Relaxed point defects in In3Ga3Au2O12Ag4 (C2/m)

Each is one defect in a periodic cell, named by the atoms that it adds and removes. Nearby atoms may have rearranged, and its site needn't be the most stable one. Unless it was free, the lattice is the bulk crystal's, which may come from another functional.

One O vacancy (Ag20Au10Ga15In15O59, charge +2), relaxed in r2SCAN:
119
Lattice="8.1344 7.8463 0.0007 8.1344 -7.8463 0.0007 -0.001 0 -12.5349" pbc="T T T"
In 5.427 -3.136 -12.497
In 10.824 -3.135 -12.53
In 13.557 -1.574 -12.486
In 5.415 0.001 -12.53
In 13.558 1.576 -12.487
In 5.426 3.138 -12.496
In 10.824 3.138 -12.53
O 1.815 0.001 -11.472
O 7.247 -6.282 -11.379
O 9.946 -4.723 -11.411
O 7.235 -3.138 -11.387
O 4.475 -1.558 -11.353
O 9.941 -1.564 -11.407
O 7.216 0.001 -11.397
O 4.475 1.559 -11.352
O 9.942 1.566 -11.407
O 7.235 3.14 -11.387
O 9.947 4.725 -11.41
O 7.247 6.283 -11.379
O 12.628 -3.144 -11.334
O 12.624 0.001 -11.342
O 12.628 3.146 -11.335
Ag 7.278 -6.324 -9.308
Ag 9.974 -4.748 -9.317
Ag 7.228 -3.135 -9.318
Au 12.641 -3.135 -9.291
Au 4.451 -1.563 -9.304
Ag 9.957 -1.56 -9.316
Ag 1.963 -0.008 -9.29
Ag 7.225 0.002 -9.325
Au 12.631 0.001 -9.296
Au 4.45 1.564 -9.303
Ag 9.957 1.565 -9.317
Ag 7.228 3.14 -9.318
Au 12.64 3.138 -9.292
Ag 9.974 4.752 -9.317
Ag 7.278 6.328 -9.308
O 7.236 -6.31 -7.211
O 9.996 -4.705 -7.192
O 7.247 -3.15 -7.225
O 12.643 -3.131 -7.229
O 4.481 -1.585 -7.239
O 9.945 -1.562 -7.203
O 7.224 0.003 -7.232
O 12.629 0.003 -7.233
O 4.48 1.592 -7.237
O 9.945 1.568 -7.203
O 12.644 3.137 -7.229
O 7.246 3.156 -7.225
O 9.995 4.711 -7.192
O 7.236 6.317 -7.211
Ga 8.151 -4.712 -6.306
Ga 5.499 -3.178 -6.259
Ga 10.821 -3.083 -6.262
Ga 8.133 -1.565 -6.271
Ga 13.538 -1.57 -6.262
Ga 5.464 0.003 -6.302
Ga 10.801 0.003 -6.261
Ga 8.133 1.571 -6.271
Ga 13.538 1.576 -6.261
Ga 10.821 3.09 -6.263
Ga 5.5 3.185 -6.258
Ga 8.15 4.718 -6.306
Ga 16.083 0.004 -6.154
Ga 2.817 -1.75 -6.136
Ga 2.815 1.755 -6.136
O 9.127 -6.4 -5.468
O 9.129 6.407 -5.469
O 6.296 -1.572 -5.352
O 3.538 0.003 -5.412
O 6.296 1.578 -5.352
O 6.357 -4.747 -5.337
O 9.037 -3.166 -5.331
O 11.75 -1.557 -5.28
O 9.014 0.003 -5.325
O 14.379 0.003 -5.28
O 11.75 1.563 -5.281
O 9.037 3.171 -5.331
O 6.357 4.753 -5.337
O 3.69 -3.213 -5.241
O 3.69 3.217 -5.241
Ag 9.073 -6.311 -3.295
Au 3.584 0.001 -3.293
Ag 9.073 6.311 -3.296
Ag 6.326 -4.731 -3.211
Au 3.655 -3.176 -3.182
Ag 9.042 -3.153 -3.229
Ag 6.292 -1.569 -3.226
Au 11.752 -1.567 -3.212
Ag 9.026 0.001 -3.229
Ag 14.389 0 -3.167
Ag 6.291 1.574 -3.225
Au 11.752 1.568 -3.212
Au 3.655 3.175 -3.182
Ag 9.041 3.153 -3.229
Ag 6.325 4.733 -3.21
O 9.013 -6.265 -1.199
O 3.629 -3.145 -1.152
O 11.762 -1.574 -1.16
O 3.629 0.002 -1.234
O 9.024 0.001 -1.152
O 11.762 1.576 -1.16
O 3.629 3.148 -1.152
O 9.013 6.268 -1.199
O 6.295 -4.71 -1.112
O 9.032 -3.138 -1.149
O 6.292 -1.574 -1.126
O 14.423 0.001 -1.092
O 6.292 1.576 -1.126
O 9.032 3.14 -1.149
O 6.295 4.712 -1.112
In 2.685 -1.566 -0.058
In 2.685 1.568 -0.057
In 8.128 -4.709 -0.013
In 8.123 -1.568 -0.011
In 10.827 0.001 -0.02
In 16.266 0.001 -0.031
In 8.123 1.569 -0.011
In 8.128 4.711 -0.012

One O vacancy (Ag20Au10Ga15In15O59, charge +1, atomic moments summing to 0.7 μB), relaxed in r2SCAN:
119
Lattice="8.1344 7.8463 0.0007 8.1344 -7.8463 0.0007 -0.001 0 -12.5349" pbc="T T T"
In 5.424 -3.136 -12.507
In 13.562 -1.569 -12.495
In 13.562 1.572 -12.495
In 5.425 3.138 -12.505
O 7.24 -6.274 -11.385
O 9.943 -4.714 -11.416
O 7.232 -3.14 -11.392
O 4.487 -1.561 -11.365
O 9.945 -1.566 -11.41
O 1.817 0.001 -11.399
O 7.219 0.001 -11.398
O 4.487 1.563 -11.364
O 9.945 1.568 -11.41
O 7.233 3.142 -11.392
O 9.943 4.716 -11.418
O 7.24 6.275 -11.386
O 12.629 -3.14 -11.344
O 12.625 0.001 -11.346
O 12.628 3.143 -11.345
Ag 7.274 -6.314 -9.308
Ag 9.97 -4.751 -9.318
Ag 7.228 -3.139 -9.317
Au 12.638 -3.136 -9.295
Au 4.475 -1.564 -9.312
Ag 9.958 -1.565 -9.314
Ag 7.226 0.003 -9.321
Au 12.631 0.001 -9.294
Au 4.474 1.566 -9.311
Ag 9.957 1.569 -9.314
Ag 7.229 3.145 -9.318
Au 12.638 3.139 -9.295
Ag 9.969 4.751 -9.32
Ag 7.274 6.315 -9.308
Ag 1.905 -0.003 -9.127
O 7.221 -6.294 -7.207
O 9.986 -4.689 -7.194
O 7.247 -3.147 -7.223
O 12.64 -3.131 -7.232
O 4.505 -1.589 -7.244
O 9.948 -1.56 -7.2
O 7.232 0.002 -7.227
O 12.627 0.003 -7.232
O 4.504 1.594 -7.242
O 9.948 1.564 -7.2
O 12.64 3.136 -7.232
O 7.247 3.151 -7.224
O 9.985 4.693 -7.196
O 7.221 6.299 -7.208
Ga 8.148 -4.711 -6.301
Ga 5.49 -3.165 -6.263
Ga 10.82 -3.094 -6.264
Ga 8.134 -1.566 -6.269
Ga 13.548 -1.573 -6.264
Ga 5.462 0.003 -6.301
Ga 10.807 0.002 -6.262
Ga 8.134 1.57 -6.269
Ga 13.548 1.579 -6.263
Ga 10.82 3.099 -6.264
Ga 5.491 3.17 -6.263
Ga 8.148 4.716 -6.302
Ga 2.791 -1.709 -6.196
Ga 16.119 0.002 -6.2
Ga 2.792 1.715 -6.191
O 9.113 -6.382 -5.448
O 3.555 0.003 -5.397
O 9.113 6.387 -5.449
O 6.345 -4.729 -5.334
O 3.671 -3.184 -5.26
O 9.034 -3.156 -5.325
O 6.306 -1.567 -5.346
O 11.755 -1.561 -5.281
O 9.022 0.002 -5.321
O 14.399 0.002 -5.296
O 6.307 1.573 -5.345
O 11.755 1.566 -5.281
O 3.673 3.19 -5.258
O 9.034 3.161 -5.326
O 6.346 4.735 -5.335
Ag 9.07 -6.31 -3.285
Au 3.592 0.002 -3.284
Ag 9.071 6.313 -3.286
Ag 6.32 -4.719 -3.216
Au 3.644 -3.156 -3.198
Ag 9.039 -3.148 -3.229
Ag 6.298 -1.564 -3.227
Au 11.757 -1.568 -3.216
Ag 9.031 0.001 -3.227
Ag 14.411 0.002 -3.18
Ag 6.299 1.568 -3.226
Au 11.758 1.57 -3.216
Au 3.645 3.159 -3.196
Ag 9.038 3.152 -3.23
Ag 6.319 4.723 -3.217
O 9.019 -6.275 -1.183
O 3.622 -3.134 -1.158
O 9.029 -3.136 -1.151
O 11.763 -1.572 -1.163
O 3.623 0.001 -1.218
O 11.763 1.575 -1.164
O 3.622 3.137 -1.157
O 9.029 3.138 -1.152
O 9.019 6.277 -1.184
O 6.294 -4.707 -1.12
O 6.3 -1.572 -1.129
O 9.025 0.001 -1.148
O 14.437 0.001 -1.097
O 6.299 1.574 -1.129
O 6.293 4.71 -1.12
In 8.127 -4.71 -0.017
In 10.825 -3.138 -0.005
In 2.682 -1.555 -0.026
In 8.125 -1.57 -0.006
In 0.005 0.001 0
In 5.417 0.001 0.001
In 10.829 0.002 -0.018
In 2.681 1.558 -0.025
In 8.125 1.572 -0.006
In 10.825 3.141 -0.006
In 8.127 4.712 -0.019

One Ag vacancy (Ag19Au10Ga15In15O60, charge -1), relaxed in r2SCAN:
119
Lattice="8.1344 7.8463 0.0007 8.1344 -7.8463 0.0007 -0.001 0 -12.5349" pbc="T T T"
In 5.427 -3.13 -12.518
In 13.577 -1.566 -12.523
In 2.689 -1.546 -12.501
In 0.027 0.002 -12.478
In 5.431 -0.001 -12.512
In 2.687 1.548 -12.5
In 13.576 1.567 -12.522
In 5.427 3.134 -12.518
O 7.225 -6.258 -11.384
O 9.953 -4.686 -11.409
O 7.237 -3.138 -11.395
O 12.635 -3.134 -11.369
O 9.965 -1.568 -11.423
O 1.827 0 -11.397
O 7.244 0 -11.39
O 12.637 0 -11.367
O 4.523 1.574 -11.351
O 9.965 1.57 -11.423
O 7.237 3.138 -11.395
O 12.636 3.136 -11.369
O 9.952 4.687 -11.411
O 7.225 6.261 -11.383
O 4.523 -1.573 -11.349
Ag 7.196 -6.248 -9.305
Ag 9.961 -4.691 -9.314
Ag 7.227 -3.14 -9.307
Au 12.63 -3.141 -9.306
Au 4.512 -1.56 -9.296
Ag 9.967 -1.571 -9.319
Ag 7.222 0.001 -9.304
Au 12.638 0.001 -9.306
Au 4.516 1.566 -9.298
Ag 9.967 1.573 -9.319
Ag 7.228 3.142 -9.307
Au 12.63 3.144 -9.306
Ag 9.962 4.694 -9.315
Ag 7.196 6.251 -9.304
O 7.231 -6.268 -7.216
O 9.951 -4.702 -7.208
O 7.236 -3.136 -7.211
O 12.636 -3.138 -7.244
O 4.515 -1.567 -7.241
O 9.958 -1.568 -7.206
O 1.818 0 -7.18
O 7.24 0.001 -7.209
O 12.638 0 -7.244
O 4.515 1.569 -7.243
O 9.958 1.569 -7.206
O 7.236 3.137 -7.211
O 12.636 3.139 -7.244
O 9.952 4.703 -7.208
O 7.231 6.268 -7.216
Ga 8.135 -4.707 -6.267
Ga 5.444 -3.131 -6.265
Ga 10.823 -3.149 -6.275
Ga 8.138 -1.57 -6.27
Ga 13.596 -1.568 -6.265
Ga 2.665 -1.534 -6.312
Ga 0.042 0 -6.307
Ga 5.449 0.001 -6.258
Ga 10.825 0 -6.278
Ga 2.665 1.535 -6.311
Ga 8.138 1.57 -6.269
Ga 13.596 1.569 -6.265
Ga 5.443 3.131 -6.266
Ga 10.823 3.15 -6.275
Ga 8.136 4.708 -6.266
O 9.02 -6.249 -5.311
O 6.308 -4.699 -5.332
O 3.63 -3.132 -5.298
O 9.039 -3.13 -5.324
O 6.326 -1.569 -5.33
O 11.772 -1.569 -5.298
O 3.663 0 -5.282
O 9.043 0 -5.324
O 14.461 0 -5.339
O 6.326 1.57 -5.329
O 11.772 1.569 -5.298
O 3.629 3.132 -5.298
O 9.04 3.13 -5.324
O 6.308 4.699 -5.333
O 9.02 6.249 -5.311
Ag 9.034 -6.263 -3.225
Ag 6.3 -4.698 -3.226
Au 3.624 -3.123 -3.234
Ag 9.046 -3.135 -3.235
Ag 6.308 -1.567 -3.222
Au 11.776 -1.568 -3.241
Au 3.647 0.001 -3.226
Ag 9.048 0 -3.233
Ag 14.47 0.001 -3.222
Ag 6.308 1.568 -3.221
Au 11.776 1.57 -3.241
Au 3.625 3.125 -3.234
Ag 9.046 3.136 -3.234
Ag 6.301 4.699 -3.227
Ag 9.034 6.264 -3.224
O 3.622 -3.113 -1.17
O 9.032 -3.131 -1.155
O 11.773 -1.569 -1.183
O 3.644 0.002 -1.172
O 9.037 0.001 -1.15
O 11.774 1.571 -1.184
O 3.622 3.115 -1.169
O 9.032 3.133 -1.153
O 9.027 -6.268 -1.147
O 6.305 -4.697 -1.128
O 6.318 -1.566 -1.125
O 14.473 0.001 -1.113
O 6.318 1.567 -1.123
O 6.304 4.7 -1.129
O 9.028 6.27 -1.146
In 8.138 -4.707 -0.007
In 10.838 -3.146 -0.033
In 8.137 -1.57 0
In 10.842 0.002 -0.026
In 8.138 1.569 0.001
In 10.84 3.146 -0.033
In 8.134 4.71 -0.006

One Ga vacancy (Ag20Au10Ga14In15O60, charge -3), loosely relaxed in r2SCAN:
119
Lattice="8.1344 7.8463 0.0007 8.1344 -7.8463 0.0007 -0.001 0 -12.5349" pbc="T T T"
In 5.421 -3.136 -12.517
In 8.119 -1.569 -12.516
In 13.562 -1.57 -12.522
In 5.417 0 -12.502
In 10.828 0 -12.516
In 8.119 1.569 -12.516
In 13.562 1.571 -12.523
In 5.421 3.138 -12.518
O 7.238 -6.281 -11.42
O 9.94 -4.714 -11.424
O 7.228 -3.154 -11.403
O 12.635 -3.131 -11.359
O 4.49 -1.572 -11.367
O 9.945 -1.573 -11.389
O 1.807 0 -11.448
O 7.217 0 -11.37
O 12.643 0 -11.357
O 4.491 1.572 -11.368
O 9.945 1.574 -11.388
O 12.635 3.131 -11.359
O 7.228 3.154 -11.403
O 9.94 4.715 -11.423
O 7.238 6.281 -11.42
Ag 7.228 -6.282 -9.33
Ag 9.953 -4.706 -9.306
Ag 7.236 -3.154 -9.318
Au 12.634 -3.11 -9.283
Au 4.46 -1.649 -9.289
Ag 9.952 -1.566 -9.269
Ag 1.831 -0.001 -9.349
Ag 7.266 0 -9.272
Au 12.637 0 -9.286
Au 4.46 1.649 -9.29
Ag 9.951 1.564 -9.269
Au 12.634 3.109 -9.283
Ag 7.235 3.153 -9.318
Ag 9.954 4.704 -9.306
Ag 7.228 6.28 -9.33
O 7.226 -6.295 -7.256
O 7.264 -3.175 -7.259
O 4.373 -1.835 -7.299
O 1.786 -0.001 -7.27
O 7.572 -0.002 -7.271
O 4.371 1.835 -7.3
O 7.264 3.173 -7.259
O 7.226 6.293 -7.255
O 9.933 -4.7 -7.209
O 12.64 -3.086 -7.234
O 10.014 -1.583 -7.168
O 12.641 -0.001 -7.235
O 10.014 1.58 -7.168
O 12.639 3.084 -7.234
O 9.934 4.698 -7.209
Ga 8.139 -4.698 -6.286
Ga 10.832 -3.153 -6.261
Ga 5.471 -3.077 -6.263
Ga 13.594 -1.572 -6.272
Ga 2.729 -1.544 -6.287
Ga 0.014 -0.002 -6.305
Ga 2.729 1.541 -6.287
Ga 13.594 1.569 -6.273
Ga 5.471 3.074 -6.263
Ga 10.831 3.149 -6.261
Ga 8.139 4.695 -6.286
Ga 8.103 -1.539 -6.241
Ga 10.819 -0.002 -6.236
Ga 8.102 1.536 -6.242
O 8.996 -6.267 -5.358
O 6.326 -4.749 -5.356
O 6.326 4.745 -5.356
O 8.997 6.263 -5.358
O 3.625 -3.176 -5.26
O 9.074 -3.157 -5.322
O 11.8 -1.556 -5.258
O 14.462 -0.002 -5.346
O 11.8 1.553 -5.258
O 3.625 3.173 -5.26
O 9.073 3.153 -5.322
O 6.49 -1.833 -5.234
O 3.322 -0.001 -5.236
O 9.101 -0.002 -5.242
O 6.488 1.827 -5.236
Ag 9.035 -6.272 -3.274
Ag 6.311 -4.695 -3.253
Ag 6.311 4.694 -3.253
Ag 9.036 6.27 -3.274
Au 3.621 -3.163 -3.227
Ag 9.036 -3.128 -3.242
Ag 6.322 -1.588 -3.222
Au 11.778 -1.562 -3.217
Au 3.53 -0.002 -3.249
Ag 9.056 -0.001 -3.185
Ag 14.445 -0.001 -3.245
Ag 6.323 1.587 -3.223
Au 11.779 1.559 -3.217
Ag 9.037 3.126 -3.242
Au 3.621 3.16 -3.228
O 9.028 -6.271 -1.173
O 3.622 -3.153 -1.161
O 3.632 0.001 -1.171
O 3.622 3.154 -1.161
O 9.029 6.273 -1.173
O 6.298 -4.705 -1.134
O 9.03 -3.122 -1.141
O 6.302 -1.56 -1.112
O 11.753 -1.561 -1.149
O 9.029 0.001 -1.102
O 14.43 0 -1.136
O 6.302 1.562 -1.112
O 11.753 1.563 -1.149
O 9.03 3.124 -1.141
O 6.298 4.706 -1.134
In 8.129 -4.707 -0.03
In 10.827 -3.134 -0.001
In 2.699 -1.57 -0.035
In 16.263 0 -0.038
In 2.699 1.571 -0.035
In 10.826 3.136 0
In 8.129 4.708 -0.031

One Ga vacancy (Ag20Au10Ga14In15O60, charge -2, atomic moments summing to 1 μB), loosely relaxed in r2SCAN:
119
Lattice="8.1344 7.8463 0.0007 8.1344 -7.8463 0.0007 -0.001 0 -12.5349" pbc="T T T"
In 5.422 -3.138 -12.52
In 8.118 -1.569 -12.516
In 13.563 -1.57 -12.524
In 5.419 -0.001 -12.498
In 10.826 0.002 -12.516
In 8.119 1.569 -12.515
In 13.563 1.57 -12.523
In 5.422 3.137 -12.52
O 7.237 -6.281 -11.417
O 9.941 -4.715 -11.421
O 7.227 -3.154 -11.4
O 12.633 -3.134 -11.356
O 4.489 -1.577 -11.362
O 9.945 -1.574 -11.386
O 1.808 0 -11.447
O 7.216 -0.001 -11.364
O 12.642 -0.002 -11.352
O 4.489 1.573 -11.362
O 9.945 1.575 -11.387
O 12.633 3.13 -11.355
O 7.226 3.153 -11.401
O 9.94 4.715 -11.422
O 7.236 6.28 -11.418
Ag 1.821 -0.001 -9.351
Ag 7.232 -6.28 -9.33
Ag 9.939 -4.708 -9.306
Ag 7.242 -3.152 -9.316
Au 12.631 -3.112 -9.284
Au 4.456 -1.661 -9.286
Ag 9.946 -1.567 -9.271
Ag 7.286 0.002 -9.271
Au 12.639 -0.001 -9.286
Ag 9.948 1.569 -9.27
Au 4.456 1.659 -9.288
Au 12.63 3.112 -9.283
Ag 7.24 3.153 -9.317
Ag 9.939 4.703 -9.307
Ag 7.233 6.279 -9.331
O 7.226 -6.293 -7.256
O 7.262 -3.169 -7.257
O 4.378 -1.829 -7.299
O 1.79 -0.001 -7.272
O 7.567 0 -7.27
O 4.371 1.839 -7.303
O 7.263 3.171 -7.258
O 7.226 6.292 -7.256
O 9.935 -4.699 -7.211
O 12.64 -3.085 -7.24
O 10.014 -1.582 -7.171
O 12.642 0 -7.238
O 10.015 1.58 -7.17
O 12.639 3.086 -7.24
O 9.937 4.698 -7.21
Ga 8.139 -4.698 -6.285
Ga 10.831 -3.153 -6.263
Ga 5.473 -3.079 -6.26
Ga 13.597 -1.571 -6.271
Ga 2.725 -1.545 -6.288
Ga 0.013 -0.002 -6.305
Ga 2.724 1.54 -6.288
Ga 13.596 1.569 -6.271
Ga 5.476 3.076 -6.261
Ga 10.829 3.149 -6.262
Ga 8.14 4.696 -6.286
Ga 8.107 -1.538 -6.241
Ga 10.819 -0.002 -6.237
Ga 8.107 1.538 -6.241
O 8.998 -6.267 -5.358
O 6.323 -4.747 -5.354
O 6.324 4.743 -5.354
O 8.999 6.264 -5.359
O 3.627 -3.176 -5.26
O 9.075 -3.158 -5.32
O 11.801 -1.559 -5.258
O 14.462 -0.002 -5.346
O 11.801 1.553 -5.258
O 3.628 3.168 -5.26
O 9.073 3.154 -5.321
O 6.491 -1.831 -5.229
O 3.325 -0.002 -5.235
O 9.1 -0.002 -5.243
O 6.486 1.819 -5.233
Ag 9.031 -6.275 -3.274
Ag 6.318 -4.701 -3.252
Au 3.529 -0.001 -3.251
Ag 6.32 4.696 -3.252
Ag 9.029 6.272 -3.274
Au 3.623 -3.158 -3.23
Ag 9.037 -3.133 -3.241
Ag 6.331 -1.592 -3.221
Au 11.779 -1.567 -3.218
Ag 9.057 0 -3.184
Ag 14.449 -0.001 -3.244
Ag 6.335 1.598 -3.221
Au 11.78 1.561 -3.217
Ag 9.039 3.13 -3.241
Au 3.622 3.154 -3.231
O 9.027 -6.272 -1.175
O 3.621 -3.15 -1.166
O 11.752 -1.561 -1.151
O 3.633 0.002 -1.172
O 11.754 1.565 -1.151
O 3.621 3.155 -1.167
O 9.027 6.274 -1.175
O 6.297 -4.704 -1.136
O 9.027 -3.123 -1.144
O 6.3 -1.558 -1.115
O 9.028 0 -1.102
O 14.429 0.001 -1.137
O 6.3 1.56 -1.114
O 9.028 3.124 -1.143
O 6.296 4.706 -1.137
In 8.128 -4.708 -0.029
In 10.823 -3.135 -0.002
In 2.695 -1.571 -0.035
In 16.261 0 -0.038
In 2.695 1.573 -0.035
In 10.823 3.137 -0.002
In 8.128 4.708 -0.03

One Au vacancy (Ag20Au9Ga15In15O60, charge -1), loosely relaxed in r2SCAN:
119
Lattice="8.1344 7.8463 0.0007 8.1344 -7.8463 0.0007 -0.001 0 -12.5349" pbc="T T T"
In 5.433 -3.151 -12.521
In 13.547 -1.543 -12.468
In 5.437 0 -12.522
In 10.866 0 -12.513
In 13.547 1.543 -12.467
In 5.434 3.149 -12.522
O 7.254 -6.275 -11.377
O 9.954 -4.709 -11.422
O 7.235 -3.137 -11.396
O 4.506 -1.568 -11.367
O 9.941 -1.584 -11.405
O 1.828 -0.001 -11.417
O 7.236 -0.001 -11.397
O 12.629 -0.001 -11.402
O 4.505 1.566 -11.368
O 9.941 1.583 -11.405
O 7.236 3.135 -11.397
O 9.953 4.708 -11.422
O 7.253 6.273 -11.377
O 12.627 -3.16 -11.349
O 12.627 3.159 -11.347
Ag 7.256 -6.267 -9.304
Ag 9.966 -4.704 -9.318
Ag 7.219 -3.145 -9.31
Au 12.63 -3.139 -9.302
Au 4.507 -1.568 -9.308
Ag 9.952 -1.588 -9.316
Ag 1.828 0 -9.314
Ag 7.234 0.001 -9.311
Au 4.506 1.561 -9.308
Ag 9.951 1.589 -9.315
Ag 7.219 3.145 -9.311
Au 12.63 3.128 -9.3
Ag 9.966 4.704 -9.318
Ag 7.254 6.267 -9.304
O 12.629 -3.145 -7.254
O 12.629 3.149 -7.252
O 7.243 -6.28 -7.22
O 9.954 -4.709 -7.205
O 7.233 -3.14 -7.217
O 4.506 -1.564 -7.249
O 9.95 -1.577 -7.216
O 1.826 0.002 -7.202
O 7.236 0.001 -7.217
O 12.636 0.002 -7.153
O 4.506 1.567 -7.25
O 9.951 1.58 -7.215
O 7.233 3.143 -7.218
O 9.954 4.712 -7.205
O 7.243 6.284 -7.221
Ga 8.125 -4.716 -6.269
Ga 5.451 -3.151 -6.271
Ga 10.818 -3.139 -6.272
Ga 2.688 -1.568 -6.275
Ga 8.146 -1.567 -6.274
Ga 13.558 -1.517 -6.296
Ga 0.001 0.002 -6.261
Ga 5.455 0.002 -6.271
Ga 10.871 0.001 -6.307
Ga 13.556 1.523 -6.297
Ga 2.688 1.572 -6.276
Ga 8.146 1.569 -6.274
Ga 10.817 3.142 -6.27
Ga 5.451 3.155 -6.273
Ga 8.125 4.72 -6.269
O 9.045 -6.275 -5.322
O 6.305 -4.724 -5.344
O 3.636 -3.123 -5.299
O 9.025 -3.146 -5.327
O 6.318 -1.571 -5.34
O 11.739 -1.62 -5.273
O 3.64 0.002 -5.297
O 9.053 0.001 -5.337
O 14.5 0.002 -5.302
O 6.318 1.574 -5.341
O 11.739 1.623 -5.273
O 3.637 3.125 -5.3
O 9.024 3.149 -5.326
O 6.304 4.727 -5.346
O 9.045 6.278 -5.322
Ag 9.044 -6.278 -3.232
Ag 6.286 -4.736 -3.223
Au 3.636 -3.126 -3.239
Ag 9.033 -3.148 -3.236
Ag 6.312 -1.576 -3.231
Au 11.742 -1.599 -3.228
Au 3.638 0 -3.238
Ag 9.077 -0.001 -3.234
Ag 14.461 0 -3.209
Ag 6.312 1.575 -3.231
Au 11.743 1.6 -3.227
Au 3.636 3.126 -3.24
Ag 9.033 3.148 -3.235
Ag 6.286 4.736 -3.225
Ag 9.044 6.278 -3.232
O 3.632 -3.131 -1.179
O 9.023 -3.148 -1.154
O 11.752 -1.591 -1.184
O 3.636 0 -1.179
O 11.752 1.591 -1.183
O 3.632 3.131 -1.18
O 9.024 3.148 -1.153
O 9.037 6.279 -1.15
O 9.037 -6.279 -1.15
O 6.293 -4.735 -1.112
O 6.311 -1.574 -1.129
O 9.057 0 -1.139
O 14.467 0 -1.127
O 6.312 1.573 -1.13
O 6.293 4.735 -1.113
In 8.124 -4.714 -0.008
In 10.835 -3.136 -0.022
In 2.701 -1.57 -0.022
In 8.14 -1.569 -0.009
In 16.267 0 0.002
In 2.701 1.569 -0.022
In 8.139 1.567 -0.009
In 10.836 3.136 -0.021
In 8.124 4.714 -0.008

One In vacancy (Ag20Au10Ga15In14O60, charge -3), loosely relaxed in r2SCAN:
119
Lattice="8.1344 7.8463 0.0007 8.1344 -7.8463 0.0007 -0.001 0 -12.5349" pbc="T T T"
In 5.44 -3.019 -12.519
In 13.572 -1.593 -12.512
In 13.57 1.586 -12.512
In 5.441 3.014 -12.517
O 7.24 -6.293 -11.39
O 9.967 -4.746 -11.431
O 7.253 -3.173 -11.374
O 12.646 -3.148 -11.367
O 9.95 -1.588 -11.427
O 1.816 -0.004 -11.404
O 12.634 -0.004 -11.363
O 9.949 1.582 -11.427
O 12.646 3.142 -11.369
O 7.253 3.166 -11.373
O 9.966 4.738 -11.432
O 7.242 6.287 -11.39
O 4.477 -1.641 -11.283
O 7.353 -0.004 -11.289
O 4.478 1.632 -11.283
Ag 7.233 -6.276 -9.314
Ag 9.973 -4.724 -9.339
Ag 7.22 -3.131 -9.31
Au 12.634 -3.136 -9.318
Au 4.487 -1.604 -9.3
Ag 9.934 -1.57 -9.335
Ag 1.856 -0.001 -9.324
Ag 7.262 -0.001 -9.292
Au 12.63 -0.002 -9.309
Au 4.487 1.599 -9.301
Ag 9.934 1.568 -9.335
Ag 7.221 3.129 -9.309
Au 12.634 3.131 -9.319
Ag 9.973 4.721 -9.339
Ag 7.233 6.273 -9.314
O 7.227 -6.278 -7.212
O 9.944 -4.707 -7.208
O 7.231 -3.143 -7.207
O 12.634 -3.13 -7.241
O 4.497 -1.577 -7.224
O 9.951 -1.571 -7.206
O 1.802 0 -7.207
O 7.228 0.001 -7.201
O 12.633 0 -7.241
O 4.497 1.578 -7.225
O 9.952 1.571 -7.206
O 7.231 3.143 -7.207
O 12.634 3.131 -7.242
O 9.944 4.708 -7.209
O 7.227 6.278 -7.212
Ga 8.131 -4.705 -6.265
Ga 5.441 -3.135 -6.264
Ga 10.814 -3.139 -6.275
Ga 2.684 -1.568 -6.277
Ga 8.127 -1.568 -6.265
Ga 13.578 -1.573 -6.263
Ga -0.002 0 -6.269
Ga 5.436 0.001 -6.265
Ga 10.814 0 -6.275
Ga 2.685 1.568 -6.277
Ga 8.127 1.568 -6.265
Ga 13.579 1.573 -6.263
Ga 5.441 3.135 -6.263
Ga 10.814 3.14 -6.276
Ga 8.131 4.706 -6.265
O 9.028 -6.273 -5.325
O 6.31 -4.709 -5.329
O 3.621 -3.151 -5.301
O 9.033 -3.136 -5.321
O 6.312 -1.569 -5.336
O 11.764 -1.565 -5.295
O 3.616 0 -5.319
O 9.038 0 -5.328
O 14.446 0 -5.332
O 6.312 1.57 -5.337
O 11.764 1.565 -5.296
O 9.033 3.136 -5.322
O 3.621 3.151 -5.301
O 6.31 4.709 -5.329
O 9.028 6.273 -5.324
Ag 9.064 -6.275 -3.216
Ag 6.306 -4.681 -3.198
Au 3.624 -3.154 -3.231
Ag 9.027 -3.123 -3.21
Ag 6.32 -1.587 -3.23
Au 11.768 -1.565 -3.225
Au 3.575 -0.002 -3.247
Ag 9.02 -0.002 -3.226
Ag 14.446 -0.002 -3.211
Ag 6.319 1.584 -3.23
Au 11.769 1.562 -3.226
Ag 9.026 3.118 -3.211
Au 3.625 3.154 -3.231
Ag 6.306 4.677 -3.198
Ag 9.063 6.27 -3.215
O 3.554 -0.004 -1.266
O 3.624 -3.17 -1.191
O 6.357 -1.647 -1.22
O 11.773 -1.56 -1.174
O 9.051 -0.002 -1.162
O 6.357 1.643 -1.221
O 11.773 1.555 -1.176
O 3.625 3.165 -1.191
O 9.059 -6.268 -1.137
O 6.304 -4.703 -1.104
O 9.034 -3.114 -1.132
O 14.454 -0.003 -1.113
O 9.034 3.108 -1.134
O 6.304 4.697 -1.104
O 9.058 6.262 -1.135
In 8.148 -4.704 -0.01
In 10.831 -3.153 -0.012
In 2.821 -1.513 -0.019
In 8.024 -1.512 0
In 0.037 -0.002 -0.011
In 10.807 -0.002 -0.01
In 2.821 1.507 -0.02
In 8.023 1.507 0
In 10.83 3.145 -0.013
In 8.146 4.696 -0.009
